Relaxed structures: Zn(0001) on Al2O3(11−20) (corundum structure)

The metal film is strained to fit the substrate, and the learned potential PET-MAD placed it. DFT then relaxed the substrate's upper half and the film's two nearest planes, with the rest of the film rigid.

The interface (16 Al, 24 O and 24 Zn atoms), relaxed in r2SCAN+rVV10:
64
Lattice="0.5206 5.094 0 -6.9858 0 0 0 0 29.625" pbc="T T F"
O -1.228 5.091 5.5
O -4.003 1.808 5.752
O -5.955 3.285 5.753
Al -2.392 1.327 6.387
Al -0.582 3.762 6.388
Al -5.741 1.606 6.475
Al -4.218 3.486 6.476
O -0.517 1.777 7.043
O -2.457 3.316 7.046
O -5.24 0 7.277
O -4.98 2.546 7.971
O -2.744 0.761 8.097
O -0.229 4.333 8.097
Al -4.406 1.021 8.821
Al -0.939 1.064 8.76
Al -2.034 4.03 8.76
Al -5.553 4.073 8.82
O -6.23 0.78 9.521
O -3.728 4.314 9.521
O -1.486 2.547 9.713
O -1.745 0.003 10.276
O -3.99 1.765 10.478
O -5.964 3.337 10.479
Al -5.797 1.515 11.171
Al -2.297 1.498 11.199
Al -4.157 3.591 11.175
Al -0.666 3.611 11.204
O -0.488 1.79 11.87
O -2.476 3.32 11.87
O -5.233 0.01 12.05
O -4.974 2.559 12.71
O -2.708 0.777 12.921
O -0.25 4.341 12.921
Al -0.868 1.162 13.542
Al -2.093 3.958 13.537
Al -4.464 0.998 13.574
Al -5.479 4.12 13.585
O -6.232 0.755 14.223
O -3.71 4.37 14.223
O -1.479 2.562 14.39
Zn -1.34 2.709 16.43
Zn -6.19 1.014 16.511
Zn -3.502 4.422 16.538
Zn -3.779 1.863 16.798
Zn -5.926 3.548 16.807
Zn -1.621 0.147 16.856
Zn -0.607 1.452 19.006
Zn -2.75 3.144 18.968
Zn -4.91 4.848 18.973
Zn -3.03 0.591 19.114
Zn -5.18 2.291 19.105
Zn -0.34 3.985 19.105
Zn -1.52 0.284 21.366
Zn -6.09 1.133 21.366
Zn -3.675 1.982 21.366
Zn -1.259 2.831 21.366
Zn -5.83 3.679 21.366
Zn -3.415 4.529 21.366
Zn -3.043 0.567 23.737
Zn -0.628 1.416 23.737
Zn -5.198 2.265 23.737
Zn -2.783 3.113 23.737
Zn -0.368 3.962 23.737
Zn -4.938 4.811 23.737

The substrate's slab alone (16 Al and 24 O atoms), relaxed in r2SCAN+rVV10:
40
Lattice="0.5206 5.094 0 -6.9858 0 0 0 0 29.625" pbc="T T F"
O -1.228 5.091 5.5
O -4.003 1.808 5.752
O -5.955 3.285 5.753
Al -2.392 1.327 6.387
Al -0.582 3.762 6.388
Al -5.741 1.606 6.475
Al -4.218 3.486 6.476
O -0.517 1.777 7.043
O -2.457 3.316 7.046
O -5.24 0 7.277
O -4.98 2.546 7.971
O -2.744 0.761 8.097
O -0.229 4.333 8.097
Al -4.406 1.021 8.821
Al -0.939 1.064 8.76
Al -2.034 4.03 8.76
Al -5.553 4.073 8.82
O -6.23 0.78 9.521
O -3.728 4.314 9.521
O -1.486 2.547 9.713
O -1.747 0 10.282
O -3.99 1.76 10.479
O -5.969 3.334 10.479
Al -5.813 1.524 11.158
Al -2.293 1.482 11.224
Al -4.145 3.57 11.157
Al -0.68 3.611 11.224
O -0.491 1.785 11.88
O -2.482 3.308 11.88
O -5.24 0 12.009
O -4.979 2.546 12.713
O -2.716 0.769 12.938
O -0.257 4.324 12.939
Al -4.478 0.94 13.506
Al -5.481 4.152 13.507
Al -0.842 1.214 13.594
Al -2.131 3.877 13.594
O -6.217 0.734 14.229
O -3.741 4.358 14.229
O -1.486 2.545 14.48

The strained film alone (24 Zn atoms), relaxed in r2SCAN+rVV10:
24
Lattice="0.5206 5.094 0 -6.9858 0 0 0 0 29.625" pbc="T T F"
Zn -1.411 0.274 16.824
Zn -5.981 1.123 16.824
Zn -3.566 1.972 16.824
Zn -1.151 2.821 16.824
Zn -5.721 3.67 16.824
Zn -3.306 4.519 16.824
Zn -2.896 0.608 19.177
Zn -0.48 1.457 19.177
Zn -5.051 2.306 19.177
Zn -2.635 3.155 19.177
Zn -0.22 4.004 19.177
Zn -4.79 4.853 19.177
Zn -1.385 0.303 21.454
Zn -5.956 1.152 21.454
Zn -3.54 2.001 21.454
Zn -1.125 2.85 21.454
Zn -5.696 3.699 21.454
Zn -3.28 4.548 21.454
Zn -2.909 0.586 23.824
Zn -0.494 1.435 23.824
Zn -5.064 2.284 23.824
Zn -2.648 3.133 23.824
Zn -0.233 3.982 23.824
Zn -4.804 4.831 23.824
